Relaxed structures from a DFT study of a free-standing (-111) film of 2 cation layers cut from monoclinic (P21/c) Hf0.5Zr0.5O2; Hf and Zr in alternate planes, with 4 H2O taken up on each face per 44 Å² cell

They can include metastable forms, forms that only their symmetry keeps from distorting, and reference structures, such as a clean host or a free molecule. Many lattices were held, and may come from another functional. Learned potentials proposed many of the starting structures, and made any amorphous part.

A film (16 H, 4 Hf, 24 O and 4 Zr atoms), relaxed in r2SCAN+rVV10:
48
Lattice="6.7262 0 0 3.2387 6.5365 0 0 0 25.4" pbc="T T F"
H 7.518 2.336 6.999
O 7.295 2.245 7.929
H 5.833 1.41 8.328
H 1.247 1.585 8.312
H 4.998 4.241 8.545
O 4.265 4.877 8.575
H 4.73 5.78 8.637
H 3.098 0.761 8.748
O 5.069 0.971 8.784
H 5.31 0.03 8.868
O 2.189 0.593 9.039
H 8.138 3.727 9.111
O 8.356 4.388 9.786
O 5.582 3.485 10.372
O 0.114 0.078 10.632
Zr 3.626 4.443 10.768
O 3.372 2.396 10.861
Hf 5.354 1.514 11.075
Zr 2.045 0.83 11.193
O 7.242 6.468 11.201
Hf 7.038 4.447 11.489
O 7.345 2.288 11.799
O 5.125 5.349 12.033
O 2.292 4.576 12.333
O 5.145 1.849 13.061
O 2.347 1.093 13.38
O 6.822 4.168 13.597
Zr 7.145 1.996 13.918
Hf 5.413 5.613 14.196
O 3.473 6.502 14.19
Zr 8.822 4.936 14.334
O 4.107 4.032 14.527
Hf 3.828 1.996 14.63
O 7.326 6.375 14.77
O 1.885 2.956 15.039
O 5.78 2.025 15.628
H 5.981 2.698 16.295
O 5.267 5.847 16.322
H 8.887 6.471 16.545
H 4.36 5.684 16.623
H 2.733 0.65 16.724
O 9.129 5.532 16.652
O 3.201 1.554 16.791
H 2.471 2.19 16.852
H 6.22 4.865 17.071
H 8.362 5.098 17.103
O 6.895 4.218 17.473
H 6.658 4.143 18.401

A film (16 H, 4 Hf, 24 O and 4 Zr atoms), relaxed in r2SCAN+rVV10:
48
Lattice="6.7262 0 0 3.2387 6.5365 0 0 0 25.2" pbc="T T F"
H 1.226 2.265 6.983
O 7.69 2.051 7.881
H 1.572 1.296 8.196
H 6.063 1.604 8.201
H 3.161 5.223 8.151
H 4.697 2.292 8.418
O 3.991 4.771 8.356
H 4.694 5.511 8.44
O 5.145 1.44 8.539
H 3.277 0.135 8.702
O 2.338 0.163 8.927
H 8.176 3.575 9.058
O 8.354 4.333 9.64
O 5.569 3.527 10.256
O 0.135 0.083 10.411
O 3.378 2.354 10.582
Zr 3.644 4.426 10.617
Hf 5.389 1.502 10.884
Zr 2.074 0.806 11.022
O 7.299 6.465 11.081
Hf 7.053 4.451 11.33
O 7.367 2.277 11.612
O 5.133 5.371 11.889
O 2.33 4.536 12.182
O 5.158 1.883 12.872
O 2.37 1.106 13.194
O 6.843 4.174 13.435
Zr 7.166 2.004 13.736
Hf 5.432 5.625 14.031
O 3.488 6.512 14.008
Zr 8.845 4.942 14.175
O 4.132 4.047 14.387
Hf 3.854 2.006 14.45
O 7.348 6.388 14.595
O 1.908 2.957 14.864
O 5.806 2.026 15.447
H 6 2.709 16.107
O 5.283 5.89 16.154
H 8.905 6.498 16.369
O 9.145 5.559 16.484
H 4.377 5.729 16.46
H 2.762 0.684 16.558
O 3.242 1.582 16.622
H 2.517 2.224 16.683
H 6.232 4.898 16.898
H 8.375 5.13 16.937
O 6.908 4.247 17.292
H 6.668 4.154 18.217

A film (16 H, 4 Hf, 24 O and 4 Zr atoms), relaxed in r2SCAN+rVV10:
48
Lattice="6.7262 0 0 3.2387 6.5365 0 0 0 24.2" pbc="T T F"
H 3.322 5.034 6.999
O 7.488 2.221 7.094
H 1.392 1.501 7.338
H 6.06 1.7 7.387
H 4.571 2.172 7.495
O 4.078 4.72 7.505
H 7.743 2.996 7.637
H 4.727 5.515 7.568
H 3.197 0.269 7.74
O 5.128 1.407 7.7
O 2.286 0.204 8.048
H 8.191 5.233 8.353
O 8.333 4.364 8.751
O 5.554 3.539 9.414
O 0.102 0.065 9.568
O 3.342 2.37 9.711
Zr 3.636 4.434 9.76
Hf 5.367 1.514 9.995
Zr 2.054 0.81 10.124
O 7.28 6.457 10.177
Hf 7.026 4.446 10.503
O 7.351 2.285 10.73
O 5.12 5.372 11.041
O 2.314 4.506 11.336
O 5.126 1.912 11.982
O 2.367 1.086 12.3
O 6.821 4.188 12.593
Zr 7.157 1.998 12.856
O 3.438 6.513 13.103
Hf 5.406 5.658 13.171
Zr 8.816 4.951 13.328
Hf 3.843 2.028 13.558
O 4.128 4.087 13.606
O 7.332 6.386 13.782
O 1.92 2.915 13.944
O 5.813 2.092 14.547
H 5.984 2.859 15.12
O 5.141 6.261 15.245
H 4.207 6.268 15.489
H 2.775 0.939 15.719
O 9.073 4.981 15.71
O 3.473 1.681 15.793
H 2.782 4.118 15.798
H 4.303 1.231 16.005
H 8.151 4.814 16.036
H 5.912 5.125 15.983
O 6.509 4.366 16.308
H 6.227 4.156 17.201
